Relaxed structures: P21/c La2Si2O7(100) on P63/mmc BaAgSb(0001)

1 cell of La2Si2O7(100) on 6 of BaAgSb(0001), with [010] along [01-10]; the film is strained by +2.5% and −4.1% in the plane and +0.9% along its normal. The learned potential PET-MAD placed the film on the substrate, for up to three pairs of terminations. DFT then relaxed up to 6 Å on each side of the interface, with the rest of the substrate held and the rest of the film rigid, and the same atoms of each slab alone.

The strained slab of P21/c La2Si2O7(100) alone (32 La, 112 O and 32 Si atoms), relaxed in r2SCAN+rVV10:
176
Lattice="-7.2661 -4.1951 0 7.2661 -12.5853 0 0 0 33.6" pbc="T T F"
La 3.026 -7.917 7.013
O 1.499 -5.972 7.139
La 0.266 -1.092 7.082
O -0.666 -15.578 7.155
O 0.889 -3.314 7.616
O 4.589 -9.552 7.681
O -2.711 -10.879 7.942
O -5.308 -4.047 7.997
O -1.626 -1.812 7.973
Si 5.363 -10.904 8.105
O 1.296 -8.814 8.06
Si 1.72 -4.629 8.05
O -3.968 -8.507 8.182
O 4.309 -12.122 8.342
O -1.414 -8.69 8.351
La -0.455 -6.782 8.543
La 1.08 -14.245 8.577
Si -2.744 -9.451 8.719
Si 4.593 -13.624 8.931
O 0.176 -12.045 8.892
O -1.853 -4.852 8.892
O 3.222 -14.404 9.051
O -1.155 -14.738 9.546
O 1.131 -5.059 9.546
Si 1.659 -8.894 9.638
Si -5.391 -4.53 9.551
O 0.451 -1.102 9.565
O 2.968 -7.958 9.79
La -2.013 -12.382 9.962
O -4.234 -5.559 10.01
La -0.487 -3.172 9.984
O 1.972 -10.403 10.146
Si -2.647 -5.308 10.243
Si 0.89 -11.609 10.296
O -2.878 -9.804 10.315
O 5.162 -13.638 10.463
O 0.554 -8.07 10.495
O -5.649 -3.276 10.545
O -1.861 -6.641 10.698
O 1.497 -13.002 10.836
O -0.302 -11.107 11.306
O -2.454 -4.079 11.314
La 6.58 -11.952 11.593
La 2.143 -6.162 11.559
La 3.182 -14.437 11.826
La -1.33 -8.667 11.886
O -1.783 -13.622 12.113
O 0.488 -3.947 12.12
O 3.591 -7.667 12.912
O -0.136 -1.435 12.894
O 4.795 -12.563 13.005
O -3.713 -9.083 13.003
O 0.83 -14.968 13.089
O 0.341 -6.851 13.096
Si 4.347 -9.054 13.223
Si 0.722 -2.76 13.221
O 2.338 -12.698 13.42
O 3.32 -10.286 13.428
O -2.366 -7.041 13.433
O -4.962 -6.68 13.422
La 0.1 -12.407 13.473
La -1.508 -4.948 13.472
Si 3.61 -11.831 13.843
Si -3.765 -7.696 13.847
O -0.888 -10.038 13.9
O -3.056 -2.897 13.902
O -2.091 -12.969 14.625
O 0.074 -3.327 14.628
Si 0.782 -15.315 14.68
Si 0.673 -6.984 14.685
O 6.652 -11.775 15.095
La -3.08 -10.606 15.053
O 0.962 -8.527 15.103
O 1.949 -6.124 15.111
O -5.287 -3.747 15.101
La -1.473 -1.281 15.057
Si -0.063 -9.763 15.303
Si -3.706 -3.464 15.308
O 3.943 -11.962 15.433
O -3.816 -8.041 15.437
O 0.728 -13.93 15.526
O -0.507 -6.245 15.524
O 0.693 -11.151 15.615
O -2.843 -4.786 15.637
O -1.199 -9.371 16.41
O -3.498 -2.288 16.418
La 5.559 -10.18 16.647
La 1.095 -4.366 16.651
La 2.146 -12.641 16.945
La -2.324 -6.824 16.949
O -2.831 -11.832 17.185
O -0.54 -2.126 17.184
O 6.085 -12.209 17.965
O 2.546 -5.856 17.982
O 3.75 -10.752 18.075
O -4.759 -7.273 18.074
O -0.215 -13.158 18.16
O -0.704 -5.041 18.166
Si 3.302 -7.243 18.293
Si -0.323 -0.949 18.292
O 1.293 -10.887 18.49
La -0.945 -10.596 18.544
O 2.275 -8.475 18.498
O -3.412 -5.23 18.503
O -6.007 -4.869 18.493
La -2.553 -3.138 18.542
Si 2.565 -10.02 18.914
Si -4.81 -5.885 18.917
O 3.165 -13.672 18.972
O -1.934 -8.227 18.97
O -3.137 -11.159 19.696
O -0.972 -1.516 19.698
Si -0.263 -13.505 19.75
Si -0.372 -5.173 19.756
La 4.748 -12.055 20.128
La -4.126 -8.795 20.123
O 0.934 -14.521 20.172
O 5.607 -9.965 20.166
O -0.084 -6.717 20.174
O 0.904 -4.313 20.181
Si 2.515 -14.239 20.379
Si -1.108 -7.952 20.374
O 2.897 -10.151 20.503
O -4.862 -6.23 20.508
O -0.317 -12.119 20.597
O -1.553 -4.434 20.595
O -0.353 -9.34 20.685
O -3.888 -2.975 20.707
O 2.748 -13.053 21.474
O -2.256 -7.581 21.472
La 4.519 -8.365 21.704
La 0.043 -2.559 21.708
La 1.063 -10.855 22.044
La -3.334 -4.998 22.049
O 5.649 -12.898 22.297
O -3.866 -9.992 22.295
O 5.066 -10.34 22.932
O 1.47 -4.018 22.946
O 2.678 -8.94 23.145
O -5.806 -5.448 23.149
O -1.261 -11.448 23.284
O -1.661 -3.284 23.294
Si 5.858 -11.673 23.372
Si 2.235 -5.37 23.375
O 0.182 -15.616 23.544
O 0.188 -9.028 23.476
O 1.226 -6.624 23.544
O -4.486 -3.335 23.47
La 3.739 -13.85 23.639
La -2.085 -8.82 23.643
Si 1.473 -8.172 23.915
Si -5.867 -4.019 23.916
O 2.097 -11.98 24.116
O -2.881 -6.461 24.111
O 5.089 -12.136 24.733
O -4.244 -9.133 24.736
Si -1.337 -11.786 24.885
Si -1.331 -3.389 24.895
La 3.632 -10.212 25.103
La -5.183 -6.914 25.109
O -0.112 -12.748 25.375
O 4.585 -8.275 25.352
O -1.114 -4.933 25.377
O -0.069 -2.567 25.369
O 1.722 -8.383 25.511
O -5.812 -4.337 25.512
Si 1.461 -12.431 25.589
O -1.234 -10.321 25.61
Si -2.173 -6.14 25.586
O -2.658 -2.751 25.614
O 2.257 -13.783 26.018
O -1.404 -7.507 26.011
O 1.647 -11.109 26.539
O -3.411 -5.644 26.538
La 0.111 -9.139 26.772
La -4.357 -3.326 26.777
